Relaxed structures: amorphous La58Hf42 oxynitride with 30% N

A learned potential made each cell by melting and quenching, and DFT then relaxed it at 0 K.

A cell of the glass, with its volume free (Hf17La24N18O43), relaxed in r2SCAN+rVV10:
102
Lattice="11.7361 0 0 0 11.7361 0 0 0 11.7361" pbc="T T T"
N 11.555 6.369 0.056
O 4.662 3.702 0.183
La 4.487 7.23 0.158
Hf 2.894 10.512 0.182
La 8.658 1.246 0.468
O 1.807 8.698 0.536
O 6.241 0.772 0.619
La 7.062 4.687 0.65
La 0.517 1.556 0.671
N 1.29 3.69 0.913
O 4.521 9.523 1.124
Hf 10.59 4.782 1.334
N 2.424 0.242 1.39
Hf 3.196 4.091 1.444
Hf 8.333 7.675 1.369
O 10.374 11.505 1.395
Hf 1.38 6.703 1.538
N 7.477 9.679 1.484
N 6.261 7.237 1.804
N 10.097 2.821 1.883
N 9.049 5.827 2.208
O 9.932 8.681 2.329
La 0.383 10.156 2.491
N 3.087 5.833 2.576
Hf 5.828 9.272 2.708
O 8.256 0.711 2.847
N 6.516 3.889 2.769
O 0.143 5.528 2.804
Hf 8.918 10.468 2.769
La 5.92 1.62 2.88
O 3.507 2.706 2.942
O 0.991 8.029 3.09
Hf 2.605 0.848 3.339
Hf 10.451 1.363 3.383
N 0.761 1.505 3.49
O 4.816 11.12 3.55
La 5.33 5.801 3.796
O 1.987 10.607 3.938
La 8.519 4.139 3.959
O 7.428 9.986 4.143
N 10.414 11.039 4.194
La 1.764 4.341 4.311
La 10.748 7.135 4.287
O 5.088 8.252 4.367
La 2.648 8.235 4.916
N 9.627 2.203 4.994
O 7.28 6.183 5.13
O 1.07 6.401 5.331
N 6.171 1.228 5.403
O 3.118 1.018 5.457
Hf 4.704 11.461 5.508
La 8.457 0.164 5.616
O 3.878 4.989 5.592
O 9.955 5.108 5.761
La 0.931 11.324 5.909
La 6.999 8.671 6.009
O 3.191 10.103 6.168
O 0.325 9.035 6.326
O 1.084 3.572 6.385
N 9.327 7.787 6.363
La 10.689 3.039 6.819
Hf 8.431 5.983 6.775
O 7.434 4.128 7.012
O 5.655 10.399 6.998
Hf 6.539 2.363 7.065
O 8.909 10.346 7.432
O 11.202 0.796 7.548
La 1.04 6.26 7.544
O 3.151 7.492 7.482
Hf 10.497 8.96 7.536
La 2.76 2.395 7.57
La 4.647 5.478 7.653
O 6.61 7.057 7.683
N 8.208 1.491 7.892
O 2.08 11.684 8.086
N 4.963 2.671 8.281
La 3.812 9.661 8.29
O 2.637 4.736 8.507
Hf 9.31 0.052 8.865
O 8.552 5.83 8.885
O 11.074 4.746 8.976
N 11.195 7.7 9.047
O 10.956 10.447 9.13
Hf 0.58 0.411 9.284
La 8.753 3.446 9.368
Hf 7.09 7.174 9.668
O 1.525 2.117 9.823
O 5.563 8.511 9.972
O 10.414 1.37 10.146
Hf 10.189 6.25 10.195
La 1.325 4.497 10.416
O 8.277 11.32 10.444
O 5.973 5.845 10.491
O 4.133 11.131 10.464
La 5.082 1.92 10.609
O 7.269 2.823 10.877
O 1.113 10.99 10.904
La 11.357 9.065 10.986
N 8.624 7.603 11.051
O 9.436 4.569 11.315
La 6.381 10.361 11.258
O 2.68 5.912 11.699

A cell of the glass, with its volume free (Hf17La24N18O43), relaxed in r2SCAN+rVV10:
102
Lattice="11.8982 0 0 0 11.8982 0 0 0 11.8982" pbc="T T T"
La 9.429 4.137 0.201
O 11.354 2.756 0.382
Hf 9.086 9.476 0.837
N 0.939 11.6 0.752
La 6.906 1.234 0.853
N 2.121 2.767 1.202
O 1.768 8.521 1.249
N 5.299 3.283 1.328
Hf 3.386 4.293 1.301
N 7.168 5.522 1.389
N 1.727 5.613 1.422
O 4.614 7.119 1.414
O 11.033 9.059 1.357
Hf 0.108 6.944 1.545
Hf 6.605 7.597 1.503
La 10.601 0.625 1.626
La 3.483 0.822 1.552
O 8.819 2.335 1.666
O 8.628 11.102 1.811
N 10.78 5.245 1.896
Hf 0.43 3.768 2.078
Hf 1.068 10.196 2.199
O 8.498 8.152 2.327
N 5.557 0.102 2.519
O 6.194 9.09 2.828
Hf 6.044 4.526 2.926
O 2.83 10.837 2.941
O 11.306 2.189 3.195
La 2.921 6.932 3.25
O 11.547 10.986 3.439
N 4.056 4.719 3.452
La 9.326 6.356 3.538
Hf 4.744 10.253 3.466
N 0.428 7.449 3.619
O 6.75 2.977 3.946
O 1.274 4.099 3.926
La 9.221 2.966 4.023
La 7.939 10.005 4.245
Hf 5.954 1.061 4.307
O 3.987 1.669 4.293
O 7.19 5.585 4.386
O 3.91 8.635 4.399
O 8.042 0.695 4.534
Hf 2.894 3.257 4.786
O 9.312 8.245 5.026
La 11.512 9.026 5.131
N 5.433 11.115 5.179
La 11.862 0.606 5.313
O 10.272 4.812 5.263
La 0.676 5.704 5.647
O 9.933 1.828 6.043
N 1.725 1.862 6.031
N 6.59 8.696 6.001
La 5.918 4.123 6.189
Hf 4.611 7.956 6.185
N 1.149 10.632 6.266
La 3.259 11.705 6.299
O 6.255 1.744 6.379
O 2.777 6.988 6.422
N 3.307 4.044 6.621
La 8.011 6.96 6.602
Hf 8.127 1.058 6.66
O 11.712 7.417 6.896
N 8.203 11.009 7.006
O 5.559 6.353 7.106
Hf 6.189 10.33 7.129
O 8.039 4.609 7.224
N 4.14 9.406 7.477
La 10.351 3.457 7.645
Hf 1.778 2.958 7.729
O 0.518 4.576 7.725
La 1.764 8.743 7.862
O 4.909 11.81 8.225
O 8.341 2.15 8.382
La 3.83 5.596 8.528
O 5.682 3.869 8.557
O 0.18 2.097 8.812
O 8.65 7.666 8.821
La 9.228 9.972 8.922
O 11.361 9.027 9.07
O 6.731 9.629 9.072
Hf 7.661 4.017 9.172
La 11.325 6.597 9.205
O 1.897 6.66 9.328
O 2.865 2.49 9.375
La 5.108 1.82 9.45
O 9.645 4.566 9.696
Hf 6.896 7.736 9.981
La 4.524 10.175 9.968
O 4.877 7.706 10.093
O 6.963 5.708 10.196
O 2.394 9.449 10.158
La 1.09 1.839 10.938
N 7.141 3.025 10.975
La 0.25 9.635 11.114
O 9.833 10.533 11.143
O 4.047 4.952 11.304
O 4.779 0.432 11.374
La 2.875 7.209 11.433
O 11.823 7.201 11.373
Hf 6.048 4.576 11.756
N 7.414 8.515 11.758

A cell of the glass, with its volume free (Hf17La22N18O40), relaxed in r2SCAN+rVV10:
97
Lattice="11.4763 0 0 0 11.4763 0 0 0 11.4763" pbc="T T T"
N 3.504 9.097 0.116
O 8.981 0.726 0.223
La 8.673 9.844 0.172
O 1.662 2.618 0.407
O 4.707 3.029 0.364
La 6.981 1.771 0.944
O 7.032 5.058 1.171
O 1.425 7.097 1.28
Hf 3.425 7.461 1.313
La 0.853 4.771 1.419
La 10.917 1.302 1.509
Hf 3.296 2.386 1.683
La 4.902 10.369 1.725
O 2.893 0.359 1.816
Hf 7.411 7.082 1.79
O 0.587 10.271 1.805
O 10.241 5.936 1.869
O 7.159 10.948 1.916
N 5.497 7.664 2.041
O 8.714 8.696 2.485
La 11.332 8.109 2.63
O 11.107 3.083 2.841
N 2.367 3.65 2.957
O 3.172 9.044 3.025
O 4.911 2.206 3.083
O 7.88 3.096 3.22
La 5.865 4.627 3.44
O 3.509 6.227 3.374
Hf 1.924 10.737 3.409
O 0.528 0.732 3.618
O 7.757 6.158 3.63
Hf 7.817 10.101 3.65
La 9.674 4.716 3.825
O 8.827 0.389 3.94
Hf 4.668 7.826 4.068
N 6.004 9.456 4.319
Hf 1.093 2.567 4.366
O 0.819 6.827 4.351
O 0.631 9.616 4.499
Hf 2.101 5.31 4.69
Hf 7.647 1.851 4.807
N 3.264 0.168 4.953
Hf 4.478 1.907 5.114
N 0.283 4.242 5.193
O 6.139 0.565 5.252
O 5.597 6.407 5.28
O 2.951 3.305 5.423
O 6.118 3.273 5.369
O 8.764 9.489 5.394
La 10.62 11.258 5.544
Hf 4.752 10.403 5.726
La 7.896 7.213 5.781
N 3.867 8.556 5.889
N 0.378 1.651 6.198
La 1.581 8.246 6.247
N 9.122 5.117 6.281
N 8.755 2.04 6.462
Hf 10.518 3.163 6.594
N 2.749 5.861 6.587
Hf 4.673 6.981 7.129
O 4.305 2.103 7.251
O 0.719 10.241 7.322
Hf 3.444 4.028 7.365
La 7.646 10.311 7.432
La 7.344 3.98 7.631
O 5.32 10.81 7.609
La 1.947 0.773 7.699
N 6.42 7.87 7.724
O 5.053 5.031 8.131
La 10.447 5.928 8.103
N 9.336 8.155 8.071
O 9.703 11.047 8.092
O 0.613 7.724 8.462
N 10.599 3.424 8.577
Hf 10.849 9.403 8.649
O 3.634 7.79 8.662
N 2.422 3.619 9.014
N 8.244 5.594 9.201
Hf 7.795 7.589 9.261
La 9.39 1.517 9.48
O 3.19 11.314 9.517
La 4.835 9.548 9.594
O 0.499 1.087 9.731
La 4.812 1.653 9.662
La 2.173 6.367 9.686
O 7.362 9.756 9.704
N 7.039 2.729 9.958
Hf 0.675 3.119 10.015
O 0.292 5.196 10.493
O 10.901 9.731 10.589
La 5.661 4.914 10.753
La 1.676 10.637 11.21
O 5.502 0.231 11.329
La 9.189 4.989 11.27
O 10.461 3.013 11.439
N 7.994 7.508 11.368
O 3.693 5.955 11.462

A cell of the glass, with its volume free (Hf17La24N18O43), relaxed in r2SCAN+rVV10:
102
Lattice="11.75 0 0 0 11.75 0 0 0 11.75" pbc="T T T"
La 5.221 3.652 0.059
La 2.221 1.085 0.182
La 5.909 0.273 0.35
O 8.328 0.014 0.54
O 1.483 3.829 0.509
La 2.328 6.073 0.555
O 10.902 10.072 0.566
O 7.64 8.133 0.725
Hf 3.655 9.059 0.741
Hf 7.782 6.172 0.757
N 9.991 2.241 0.877
N 5.382 9.927 1.148
La 10.98 4.334 1.166
O 6.613 4.712 1.586
O 6.265 1.934 1.834
N 4.189 7.232 1.821
La 10.428 0.176 1.966
O 3.805 0.891 1.952
La 11.67 8.427 2.212
O 2.206 9.384 2.249
O 0.862 1.111 2.263
O 9.054 5.577 2.336
N 4.089 3.929 2.357
La 8.066 3.116 2.453
Hf 6.398 8.799 2.558
Hf 5.11 5.669 2.796
O 1.203 6.321 2.758
O 6.852 6.834 2.802
La 1.853 3.411 3.069
Hf 4.838 2.152 3.348
N 8.338 9.084 3.394
La 2.339 11.564 3.527
O 11.23 4.021 3.629
Hf 8.637 7.035 3.822
O 11.048 10.384 3.792
O 8.877 0.694 4.015
O 10.603 7.279 3.994
La 3.068 7.925 4.108
N 5.459 8.865 4.411
O 5.427 0.335 4.53
N 6.574 2.945 4.454
N 3.142 2.067 4.565
Hf 0.185 5.844 4.639
N 4.593 6.138 4.692
Hf 9.212 10.351 4.71
O 1.758 4.623 5.097
Hf 7.137 1.091 5.167
La 10.948 1.995 5.256
O 3.16 10.362 5.487
O 0.825 0.347 5.612
N 7.868 6.644 5.656
N 1.322 7.467 5.653
Hf 5.216 10.261 5.84
O 7.378 10.798 5.812
Hf 5.899 7.261 5.886
La 3.757 4.406 6.071
O 9.89 9.451 6.347
O 9.471 3.301 6.358
La 0.638 9.732 6.353
La 7.364 4.171 6.604
N 11.112 5.67 6.564
La 2.779 0.993 6.674
O 9.881 0.43 6.789
O 6.967 1.567 7.101
O 5.612 5.721 7.225
La 9.508 7.412 7.344
N 5.276 8.737 7.312
O 0.346 2.756 7.428
Hf 1.069 6.48 7.487
O 4.778 11.736 7.689
O 3.883 2.687 7.917
Hf 10.632 4.136 7.888
O 2.842 5.599 7.972
La 8.241 11.277 7.988
O 8.842 5.25 8.349
O 0.434 8.123 8.329
N 1.589 10.75 8.359
La 11.575 0.748 8.543
Hf 5.552 1.71 8.733
O 6.482 3.527 8.91
La 3.715 10.091 9.022
N 0.143 5.245 9.195
La 4.83 6.452 9.261
O 9.587 2.866 9.475
La 2.047 3.749 9.468
N 9.789 8.249 9.701
O 6.908 0.432 9.761
O 9.826 11.669 9.864
Hf 8.091 4.319 9.993
O 1.175 1.705 10.073
La 0.5 9.424 10.317
Hf 10.745 6.558 10.364
O 4.47 1.655 10.574
O 3.597 8.1 10.634
O 3.696 4.987 10.654
O 6.641 5.604 10.809
Hf 8.995 1.522 11.012
O 7.5 2.831 11.344
La 8.793 9.663 11.277
O 2.679 10.563 11.336
N 9.349 5.405 11.358
N 0.298 7.314 11.72

A cell of the glass, with its volume free (Hf17La24N18O43), relaxed in r2SCAN+rVV10:
102
Lattice="11.7718 0 0 0 11.7718 0 0 0 11.7718" pbc="T T T"
Hf 7.849 4.019 0.016
O 8.128 10.863 0.025
N 5.448 8.178 0.127
O 2.441 2.042 0.198
Hf 10.43 5.84 0.282
N 9.123 2.377 0.625
La 3.423 9.098 0.636
La 11.497 2.731 0.841
La 9.695 9.203 0.797
O 11.515 10.651 0.877
Hf 6.943 7.174 0.986
O 8.609 5.823 1.307
Hf 1.678 6.14 1.29
La 4.798 4.326 1.587
N 2.548 11.131 1.802
O 4.755 1.796 1.853
La 6.419 10.698 1.898
O 7.081 3.591 2.044
O 11.48 6.281 1.976
Hf 2.764 1.323 2.116
O 7.74 8.735 2.083
N 1.868 8.094 2.313
O 2.547 4.771 2.415
O 0.697 1.54 2.456
Hf 0.807 10.058 2.491
Hf 8.543 2.331 2.596
O 5.975 6.296 2.592
O 10.143 3.676 2.75
O 10.785 9.138 3.019
N 7.685 0.524 3.129
O 4.793 9.476 3.255
La 7.857 5.526 3.818
La 4.171 7.262 3.772
O 4.74 4.095 3.945
La 0.225 7.215 4.063
N 2.865 1.734 4.267
La 5.739 2.083 4.328
N 0.764 11.015 4.306
La 9.463 11.069 4.26
Hf 2.69 4.027 4.529
Hf 0.749 1.402 4.556
O 8.076 3.228 4.58
La 3.503 10.796 4.623
O 10.275 1.653 4.738
Hf 10.578 3.913 4.693
N 0.708 3.537 4.806
O 10.168 5.96 4.81
O 2.28 6.101 4.766
O 7.908 7.001 5.626
O 5.051 0.296 5.891
O 4.795 6.77 5.853
O 9.879 9.422 5.948
N 8.304 11.758 6.283
Hf 8.821 2.075 6.405
N 2.876 9.402 6.439
La 0.58 10.065 6.449
O 3.188 4.037 6.475
Hf 9.705 7.43 6.5
O 0.05 7.7 6.506
O 0.787 0.918 6.563
O 9.818 3.872 6.573
La 2.754 6.367 7.028
N 6.855 2.319 7.09
La 6.303 7.723 7.156
Hf 6.477 0.386 7.331
La 2.983 1.853 7.409
Hf 9.163 10.381 7.703
O 9.888 1.822 8.197
O 10.131 6.375 8.168
N 8.537 8.459 8.156
Hf 0.064 0.93 8.506
N 10.993 10.729 8.493
O 1.019 2.901 8.59
La 10.865 4.207 8.585
La 3.44 10.129 8.639
La 6.047 3.988 8.713
O 6.992 6.15 8.744
O 5.114 0.028 8.826
O 1.144 5.882 8.806
O 4.137 5.561 8.939
O 7.754 11.314 8.884
N 1.996 0.244 8.989
O 4.995 8.319 9.111
O 4.092 2.821 9.312
La 0.275 7.973 9.316
Hf 8.708 6.827 9.59
La 2.353 4.326 10.062
La 6.613 9.739 10.299
O 2.002 9.32 10.405
La 8.932 0.962 10.51
N 9.283 4.864 10.514
Hf 4.86 6.669 10.53
O 11.338 1.32 10.573
O 6.892 2.615 10.571
La 4.752 1.323 10.954
N 10.588 7.476 10.968
O 7.995 7.962 11.105
La 1.3 11.584 11.207
N 6.165 5.359 11.502
O 4.995 10.945 11.606
O 0.501 4.853 11.72
N 3.173 6.275 11.671

A cell of the glass, with its volume free (Hf17La22N18O40), relaxed in r2SCAN+rVV10:
97
Lattice="11.647 0 0 0 11.647 0 0 0 11.647" pbc="T T T"
N 5.677 5.399 0.205
La 4.405 7.388 0.159
N 6.819 8.012 0.214
O 10.823 0.695 0.335
La 10.087 3.031 0.332
O 5.247 2.272 0.445
Hf 7.602 6.094 0.389
Hf 4.284 4.056 0.635
O 11.142 5.294 0.98
O 0.876 2.935 1.115
O 2.259 8.712 1.141
N 4.59 10.036 1.056
O 2.194 11.592 1.102
O 8.311 4.257 1.157
O 2.739 5.439 1.153
Hf 6.632 9.992 1.217
N 10.939 8.113 1.408
O 9.154 10.264 1.359
La 0.082 10.327 1.457
N 6.866 0.306 2.023
La 4.313 0.715 1.959
La 7.009 2.635 2.246
N 8.337 6.588 2.305
Hf 9.15 8.446 2.519
O 4.864 3.839 2.645
La 0.925 6.732 2.704
Hf 3.368 9.31 2.816
O 9.798 2.765 2.874
Hf 9.433 4.901 2.971
La 0.439 1.888 3.1
O 7.285 9.333 3.113
La 6.231 6.108 3.503
N 4.514 7.821 3.459
O 11.245 11.443 3.536
O 2.862 1.592 3.615
La 8.608 11.525 3.746
O 4.197 10.848 3.904
N 10.828 5.795 4.129
N 1.906 8.641 4.09
N 8.034 4.673 4.406
N 9.814 8.885 4.379
La 3.333 3.811 4.465
O 7.108 1.886 4.61
N 1.961 5.765 4.8
O 0.923 3.047 5.127
Hf 3.286 7.287 5.053
O 4.666 5.596 5.236
Hf 3.398 0.529 5.267
La 6.014 9.35 5.38
La 0.241 9.745 5.429
Hf 8.565 3.151 5.711
Hf 0.269 4.98 5.7
La 9.283 7.059 5.678
O 6.882 7.173 5.697
O 7.363 11.179 5.743
O 9.328 1.196 6.084
O 1.733 11.6 6.064
N 4.261 2.235 6.166
Hf 6.179 1.354 6.351
O 4.794 11.267 6.521
N 10.212 3.852 6.703
O 3.94 8.311 6.672
La 11.611 1.658 6.862
O 7.004 3.25 6.973
O 11.229 6.555 6.983
La 5.923 5.454 7.052
O 10.716 10.952 7.301
Hf 8.644 11.235 7.398
O 1.243 4.591 7.649
O 8.081 9.31 7.562
N 1.135 9.122 7.813
La 3.136 10.291 8.041
O 7.089 0.733 8.121
O 4.059 5.48 8.238
La 3.021 3.347 8.318
La 2.035 6.928 8.384
O 1.503 1.476 8.54
La 10.692 4.971 8.698
Hf 11.403 9.941 9.02
O 9.483 11.028 9.506
La 8.016 8.789 9.824
O 10.408 8.494 9.973
O 3.446 8.68 9.991
O 11.573 3.462 10.245
O 3.723 11.622 10.153
La 6.029 0.931 10.275
N 0.798 6.277 10.339
O 1.024 10.53 10.468
O 9.042 6.194 10.567
N 2.906 3.504 10.734
La 1.407 1.394 10.84
N 7.15 10.69 10.916
O 8.192 1.743 11.233
Hf 2.977 10.152 11.35
Hf 10.828 6.994 11.371
Hf 8.96 11.595 11.392
Hf 1.319 4.612 11.507
